Relaxed structures: amorphous SiO2/HfO2 with an oxide layer of 75% Ba and 25% Al

Each slab has the added oxide between SiO2 below and HfO2 above. Learned potentials melted, quenched and relaxed it. DFT then relaxed only its middle, for up to 12 steps.

A slab (Al2Ba6Hf24O105Si24), relaxed in r2SCAN:
161
Lattice="10.5 0 0 0 10.5 0 0 0 29" pbc="T T F"
O 7.371 4.934 5.088
O 4.651 5.591 5.06
O 1.428 1.684 5.335
O 9.384 2.866 5.33
O 2.756 3.813 5.296
O 6.246 7.569 5.275
O 9.777 0.232 5.6
Si 6.162 5.963 5.577
O 4.251 1.66 5.762
Si 10.389 1.69 5.904
O 6.855 2.518 5.94
Si 8.045 3.649 5.917
Si 3.29 5.213 5.879
O 2.093 6.323 5.891
O 6.211 10.37 5.901
Si 2.782 2.344 5.984
O 8.3 8.687 6.048
O 0.492 8.458 6.238
Si 6.706 8.83 6.221
Si 5.757 1.38 6.375
Si 9.676 9.382 6.484
Si 1.117 7.121 6.93
O 6.214 5.723 7.183
O 8.59 4.231 7.357
O 3.717 4.89 7.409
O 10.267 6.33 7.416
O 10.495 1.789 7.535
O 2.528 2.356 7.603
O 6.161 8.542 7.718
O 5.701 1.542 7.988
O 9.468 9.701 8.054
O 0.676 4.146 8.22
Si 9.78 4.975 8.182
Si 5.046 5.304 8.215
O 2.06 7.514 8.201
Si 1.121 2.605 8.377
O 5.216 3.966 9.078
Si 5.799 8.012 9.163
O 2.324 10.079 9.197
Si 5.384 2.371 9.304
O 5.237 6.451 9.343
Si 2.703 8.499 9.42
O 4.346 8.674 9.477
Si 8.725 9.236 9.554
O 9.401 5.247 9.725
O 1.358 1.893 9.809
O 7.299 8.167 9.819
O 3.973 1.837 9.883
Si 2.655 0.916 10.093
O 7.969 0.06 10.193
O 6.666 2.278 10.214
O 9.886 8.821 10.514
O 2.307 7.893 10.886
Ba 3.369 4.894 11.128
O 9.054 3.128 11.159
Si 9.938 4.549 11.166
O 0.99 4.208 11.266
O 5.466 10.456 11.375
Si 7.453 2.934 11.506
Si 7.032 0.167 11.554
O 2.634 0.5 11.64
Ba 10.344 0.415 11.926
O 6.668 4.187 12.018
O 7.544 1.508 12.349
O 9.556 5.407 12.459
Ba 7.422 6.517 12.542
Al 4.114 10.477 12.484
Si 2.406 7.936 12.569
O 7.543 9.467 12.561
O 3.673 8.87 13.01
O 3.574 3.653 13.115
O 2.69 6.473 13.136
O 1.012 8.522 13.216
O 4.518 1.089 13.763
Ba 1.043 4.621 14.084
Si 3.795 2.518 14.181
Si 7.854 9.551 14.181
O 9.479 9.697 14.204
Si 0.232 8.735 14.685
O 7.194 0.333 14.841
O 2.315 2.225 14.783
O 7.377 8.143 14.776
O 7.042 5.547 15.092
O 4.908 2.917 15.344
O 10.114 7.383 15.344
Ba 4.41 7.473 15.484
O 1.192 9.678 15.559
O 10.355 1.894 15.844
Hf 5.717 1.07 15.927
O 3.746 0.493 16.318
Hf 1.638 1.049 16.273
Hf 6.02 4.41 16.342
Hf 8.19 6.87 16.289
O 7.266 2.699 16.362
O 3.975 5.04 16.545
O 5.768 9.51 16.684
Al 8.918 2.136 16.766
O 8.889 5.359 17.352
O 6.243 6.372 17.375
O 8.545 0.626 17.688
O 8.374 8.233 17.743
O 2.105 2.705 17.83
O 3.354 8.044 17.794
O 5.694 1.015 18.034
Hf 4.029 9.836 18.035
O 1.993 0.032 18.092
Hf 7.135 9.667 18.177
O 9.599 2.926 18.295
O 5.466 3.812 18.273
Hf 3.491 4.228 18.306
Hf 8.912 4.699 19.188
Ba 1.144 7.832 19.207
O 5.675 8.662 19.179
Hf 5.613 6.69 19.287
Hf 2.158 1.481 19.49
Hf 8.965 1.467 19.531
Hf 5.726 2.233 19.613
O 3.841 5.714 19.661
O 3.752 2.841 19.811
O 7.573 3.017 19.785
O 3.746 0.249 19.922
O 0.097 5.419 19.887
O 7.253 5.72 19.924
O 7.288 0.343 19.965
O 0.276 0.654 19.977
O 2.015 1.629 21.609
O 5.509 1.627 21.603
O 9.018 1.63 21.601
O 2.015 6.877 21.605
O 5.513 6.878 21.605
O 9.016 6.881 21.603
O 2.013 4.355 21.799
O 5.51 4.357 21.794
O 9.012 4.359 21.796
O 2.015 9.604 21.797
O 5.511 9.606 21.801
O 9.015 9.61 21.797
Hf 0.266 0.226 22.09
Hf 3.763 0.225 22.094
Hf 7.263 0.224 22.088
Hf 0.262 5.475 22.088
Hf 3.762 5.476 22.09
Hf 7.262 5.475 22.088
Hf 2.013 2.891 23.19
Hf 5.511 2.89 23.184
Hf 9.012 2.889 23.183
Hf 2.013 8.14 23.188
Hf 5.513 8.139 23.189
Hf 9.014 8.142 23.185
O 0.263 1.601 23.56
O 3.764 1.602 23.563
O 7.264 1.6 23.554
O 0.26 4.042 23.614
O 3.763 4.043 23.616
O 7.26 4.04 23.61
O 0.263 6.852 23.557
O 3.762 6.851 23.56
O 7.264 6.851 23.557
O 0.264 9.293 23.615
O 3.761 9.292 23.621
O 7.263 9.291 23.614

A slab (Al2Ba6Hf24O105Si24), relaxed in r2SCAN:
161
Lattice="10.5 0 0 0 10.5 0 0 0 29" pbc="T T F"
O 0.847 8.879 5.011
O 0.932 1.259 5.226
O 0.265 6.257 5.338
O 2.784 7.264 5.353
Si 1.23 7.497 5.781
O 1.045 3.868 5.931
Si 0.783 10.255 5.862
O 8.918 4.305 6
O 5.348 8.243 5.963
O 4.71 5.647 6.091
Si 10.377 4.962 6.244
Si 4.135 7.156 6.21
Si 1.398 2.364 6.355
O 9.794 10.191 6.458
O 8.168 1.87 6.581
O 4.761 0.127 6.747
O 2.973 2.084 6.657
O 6.418 3.913 6.778
O 2.071 10.156 6.88
Si 7.937 3.423 6.955
Si 5.804 9.42 7.031
O 7.31 9.97 6.963
Si 8.584 0.428 7.205
Si 3.33 0.616 7.286
Si 5.347 4.935 7.406
O 1.03 7.616 7.41
O 0.608 2.029 7.736
O 10.328 5.417 7.807
O 3.703 7.353 7.769
O 4.253 4.157 8.315
O 5.888 6.121 8.428
O 8.192 3.64 8.528
O 5.713 8.797 8.535
Si 0.256 6.779 8.575
O 9.165 0.664 8.727
Si 4.938 7.411 8.825
O 3.46 0.611 8.894
Si 0.046 1.45 9.108
O 9.461 7.538 9.264
O 1.42 6.607 9.728
O 2.349 3.253 9.938
Si 3.855 3.715 9.888
O 1.025 0.519 9.951
Si 8.554 3.131 10.002
Si 2.574 0.111 10.146
O 10.11 2.657 10.085
O 4.15 7.303 10.195
O 4.902 2.542 10.338
O 7.684 1.89 10.541
Si 2.564 7.425 10.544
O 2.324 9.023 10.477
O 8.037 9.597 10.504
Si 8.675 8.089 10.626
O 8.594 4.434 10.946
O 7.37 7.134 11.024
O 3.983 4.828 11.192
Si 7.486 0.433 11.269
O 5.886 0.357 11.491
O 3.27 0.717 11.462
Si 4.736 1.54 11.632
O 9.75 8.032 11.829
Ba 1.342 3.608 12.095
O 2.558 6.834 12.07
Si 8.461 4.569 12.545
Si 3.869 5.85 12.476
Si 6.721 6.746 12.494
O 5.13 6.88 12.618
O 8.293 0.504 12.684
O 6.988 5.155 12.841
O 4.687 2.288 13.005
O 0.256 1.494 13.143
O 8.662 3.119 13.215
O 9.562 5.558 13.196
Ba 1.331 9.556 13.235
Al 9.338 7.328 13.398
Si 9.217 1.568 13.552
O 7.568 7.588 13.576
O 3.532 5.189 13.91
O 10.053 8.209 14.66
O 2.98 10.374 14.835
O 8.838 1.363 15.084
Ba 3.844 2.24 15.307
Ba 7.761 9.546 15.486
O 2.684 7.533 15.634
Ba 8.087 3.723 15.852
Hf 3.716 5.8 15.966
O 5.339 4.417 16.25
O 5.118 7.503 16.232
Hf 3.663 9.218 16.187
O 5.404 0.123 16.276
O 1.981 4.879 16.597
Ba 0.502 7.468 16.955
O 2.052 9.671 17.528
O 9.686 5.241 17.624
O 9.718 9.711 17.692
O 1.877 2.228 17.812
O 9.867 2.329 17.848
O 7.003 2.372 17.771
O 4.519 2.303 17.959
Hf 0.802 3.983 18.029
O 4.185 5.777 18.109
Hf 0.644 0.61 18.214
Hf 5.744 0.635 18.202
O 6.959 5.938 18.225
Hf 5.62 7.451 18.159
O 7.106 8.827 18.155
O 4.489 9.264 18.164
Hf 5.714 4.088 18.273
O 2.129 7.377 19.335
Hf 8.62 9.378 19.339
Hf 8.457 2.286 19.358
O 2.164 4.343 19.427
Hf 8.653 5.581 19.36
O 7.354 0.539 19.482
Hf 3.187 2.315 19.465
Hf 2.994 9.169 19.489
O 7.361 3.977 19.629
O 1.979 0.502 19.735
Al 3.172 5.913 19.658
O 9.386 7.49 19.727
O 4.537 0.631 19.889
O 9.864 0.567 19.876
O 4.589 3.934 19.938
O 9.932 3.997 19.874
O 4.608 7.467 19.959
O 3.401 2.278 21.535
O 8.648 2.276 21.532
O 3.396 5.77 21.538
O 8.645 5.77 21.539
O 3.399 9.269 21.539
O 8.648 9.267 21.537
O 0.674 2.273 21.732
O 5.925 2.272 21.727
O 0.671 5.772 21.741
O 5.922 5.771 21.735
O 0.673 9.269 21.735
O 5.923 9.27 21.732
Hf 4.811 0.522 22.021
Hf 10.062 0.521 22.019
Hf 4.808 4.021 22.02
Hf 10.058 4.021 22.024
Hf 4.808 7.519 22.022
Hf 10.059 7.521 22.028
Hf 2.146 2.272 23.119
Hf 7.396 2.272 23.116
Hf 2.145 5.77 23.124
Hf 7.394 5.77 23.122
Hf 2.144 9.27 23.123
Hf 7.394 9.269 23.12
O 0.999 0.522 23.546
O 3.439 0.523 23.491
O 6.248 0.523 23.545
O 8.687 0.524 23.486
O 3.437 4.021 23.494
O 6.246 4.02 23.545
O 8.687 4.02 23.496
O 3.436 7.52 23.492
O 6.246 7.521 23.548
O 8.686 7.521 23.498
O 0.996 4.019 23.551
O 0.996 7.523 23.555
